Relaxed surfaces of TiW2C2 (R-3m)

Miller indices refer to the conventional cell with roughly a = 3.0 Å, c = 21.8 Å. A slab's termination, or an adsorbate's site, needn't be the most stable one. Unless it was free, the lattice is the bulk crystal's, which may come from another functional.

A (01-15) slab (12 C, 6 Ti and 12 W atoms), relaxed in r2SCAN:
30
Lattice="3.013 0 0 1.5065 8.4824 0 0 0 26.3774" pbc="T T F"
C 3.014 4.793 7.439
C 3.014 1.626 7.558
W 1.507 6.214 7.637
Ti 1.508 3.229 7.653
W 1.508 0.229 7.843
C 1.508 3.347 9.727
W 3.016 4.814 9.669
C 1.506 0.275 9.865
Ti 3.014 1.835 9.858
W 1.503 7.257 10.015
W 1.51 3.481 11.841
Ti 1.507 0.453 12.05
C 3.014 2.009 11.978
C 1.506 7.38 12.164
W 3.009 5.928 12.284
W 3.017 2.128 14.094
C 1.507 0.676 14.213
Ti 1.506 7.603 14.328
C 3.012 6.047 14.399
W 1.503 4.575 14.536
W 1.51 0.798 16.363
Ti 3.012 6.221 16.52
C 1.507 7.781 16.513
W 3.01 3.241 16.708
C 1.505 4.709 16.651
W 1.505 7.827 18.534
W 1.506 1.842 18.741
Ti 1.505 4.827 18.724
C 3.012 6.43 18.819
C 3.012 3.263 18.939

A (01-18) slab (12 C, 6 Ti and 12 W atoms), relaxed in r2SCAN:
30
Lattice="3.013 0 0 0 10.0725 0 0 0 25.0951" pbc="T T F"
W 0 3.565 7.532
C 1.506 4.95 7.505
Ti 0 6.498 7.936
C 1.506 8.051 8.035
W 0 9.389 8.522
W 1.506 1.65 9.191
C 0 3.168 9.48
Ti 1.506 4.702 9.793
C 0 6.182 10.002
W 1.506 7.612 10.241
W 0 9.965 11.08
C 1.506 1.344 11.298
Ti 0 2.843 11.581
C 1.506 4.382 11.883
W 0 5.821 12.109
W 1.506 8.173 12.986
C 0 9.612 13.213
Ti 1.506 1.079 13.514
C 0 2.577 13.797
W 1.506 4.03 14.016
W 0 6.382 14.854
C 1.506 7.813 15.093
Ti 0 9.292 15.302
C 1.506 0.754 15.615
W 0 2.272 15.904
W 1.506 4.605 16.573
C 0 5.944 17.06
Ti 1.506 7.497 17.159
W 1.506 0.357 17.563
C 0 9.044 17.59
